Relaxed structures: β-Al0.25In0.25Ga1.5O3/β-Al0.75In0.5Ga0.75O3 on β-Al0.75In0.5Ga0.75O3(−201)

Each layer is strained to the substrate's lattice, and an alloy is one ordered cell. In a superlattice, the layers' middles were held while the interfaces relaxed.

Bulk beta-Al0.25In0.25Ga1.5O3, strained in its (-201) plane (Al0.25In0.25Ga1.5O3), relaxed in r2SCAN:
{"group": "Pm", "cell": {"a": 5.843, "b": 3.084, "c": 12.362, "beta": 102.58}, "sites": [["Al", "1b", 0.6828, 0.5, 0.8414], ["Ga", "1a", 0.1947, 0, 0.9048], ["Ga", "1a", 0.3283, 0, 0.6657], ["Ga", "1a", 0.7809, 0, 0.0783], ["Ga", "1b", 0.2146, 0.5, 0.4193], ["Ga", "1b", 0.2955, 0.5, 0.1491], ["Ga", "1b", 0.8119, 0.5, 0.6035], ["In", "1a", 0.6823, 0, 0.3413], ["O", "1a", 0.0927, 0, 0.1513], ["O", "1a", 0.274, 0, 0.5037], ["O", "1a", 0.4431, 0, 0.8295], ["O", "1a", 0.5462, 0, 0.1601], ["O", "1a", 0.7621, 0, 0.52], ["O", "1a", 0.8792, 0, 0.8371], ["O", "1b", 0.125, 0.5, 0.6708], ["O", "1b", 0.2442, 0.5, 0.9885], ["O", "1b", 0.4138, 0.5, 0.3204], ["O", "1b", 0.5756, 0.5, 0.6837], ["O", "1b", 0.7347, 0.5, 0.9943], ["O", "1b", 0.9183, 0.5, 0.3372]]}

A superlattice of the two layers (12 Al, 27 Ga, 9 In and 72 O atoms), relaxed in r2SCAN:
120
Lattice="15.0489 0 0 0 3.084 0 5.9127 0 28.2152" pbc="T T T"
Al 2.217 1.542 0.017
O 13.41 0 0.893
O 11.173 1.542 0.989
O 3.134 0 1.062
O 5.798 1.542 1.148
O 0.829 1.542 1.238
O 8.327 0 1.302
Ga 15.024 0 1.783
Ga 7.466 1.542 1.822
Ga 3.357 0 2.92
Ga 11.226 1.542 2.85
O 10.331 0 3.331
O 2.526 1.542 3.507
O 5.038 0 3.697
O 15.228 0 3.663
O 7.49 1.542 3.664
O 12.842 1.542 3.687
In 8.628 0 4.683
Ga 13.515 0 4.68
Al 1.106 1.542 4.684
Ga 5.718 1.542 4.691
O 1.757 0 5.644
O 6.691 0 5.743
O 14.508 1.542 5.66
O 9.419 1.542 5.827
O 12.003 0 5.933
O 4.253 1.542 5.936
Ga 11.115 1.542 6.446
Ga 3.404 0 6.489
Ga 14.687 1.542 7.518
Ga 6.851 0 7.609
O 13.84 0 8.067
O 6.012 1.542 8.18
O 11.014 1.542 8.305
O 3.665 0 8.357
O 8.528 0 8.386
O 16.323 1.542 8.354
In 12.118 0 9.373
Ga 16.992 0 9.354
Al 4.609 1.542 9.383
Ga 9.219 1.542 9.357
O 5.262 0 10.341
O 2.957 1.542 10.349
O 10.188 0 10.428
O 12.915 1.542 10.51
O 15.498 0 10.617
O 7.747 1.542 10.624
Ga 14.61 1.542 11.134
Ga 6.913 0 11.206
Ga 3.138 1.542 12.208
Ga 10.351 0 12.302
O 17.34 0 12.758
O 9.512 1.542 12.854
O 14.51 1.542 12.987
O 7.177 0 13.076
O 12.022 0 13.099
O 4.768 1.542 13.055
Ga 5.447 0 14.046
In 15.61 0 14.039
Al 8.159 1.542 14.118
Ga 12.704 1.542 14.081
O 8.869 0 15.033
O 6.453 1.542 15.043
O 13.692 0 15.12
O 16.373 1.542 15.216
O 3.92 0 15.331
O 11.212 1.542 15.338
Al 10.477 0 15.866
Ga 18.065 1.542 15.853
Ga 6.503 1.542 16.894
Ga 13.942 0 16.987
O 5.675 0 17.476
O 13.11 1.542 17.526
O 8.176 1.542 17.584
O 10.801 0 17.662
O 17.896 1.542 17.718
O 15.553 0 17.887
In 3.962 0 18.759
In 8.926 0 18.757
Al 11.767 1.542 18.768
Al 16.186 1.542 18.811
O 12.448 0 19.702
O 17.115 0 19.847
O 10.096 1.542 19.778
O 4.69 1.542 19.949
O 14.774 1.542 20.041
O 7.231 0 20.104
Al 14.032 0 20.563
Ga 6.357 1.542 20.632
Ga 10.028 1.542 21.628
Ga 17.431 0 21.703
O 9.15 0 22.141
O 11.681 1.542 22.326
O 16.61 1.542 22.26
O 14.303 0 22.371
O 6.308 1.542 22.483
O 19.046 0 22.603
In 7.458 0 23.473
In 12.438 0 23.485
Al 15.251 1.542 23.475
Al 19.674 1.542 23.546
O 15.932 0 24.409
O 13.589 1.542 24.493
O 5.557 0 24.565
O 8.18 1.542 24.669
O 10.724 0 24.823
O 18.264 1.542 24.754
Al 17.512 0 25.254
Ga 9.85 1.542 25.347
Ga 13.526 1.542 26.344
Ga 5.877 0 26.413
O 12.647 0 26.852
O 15.184 1.542 27.033
O 20.105 1.542 26.982
O 17.784 0 27.06
O 9.806 1.542 27.201
O 7.497 0 27.298
Al 18.697 1.542 28.139
In 10.959 0 28.203
In 15.928 0 28.206
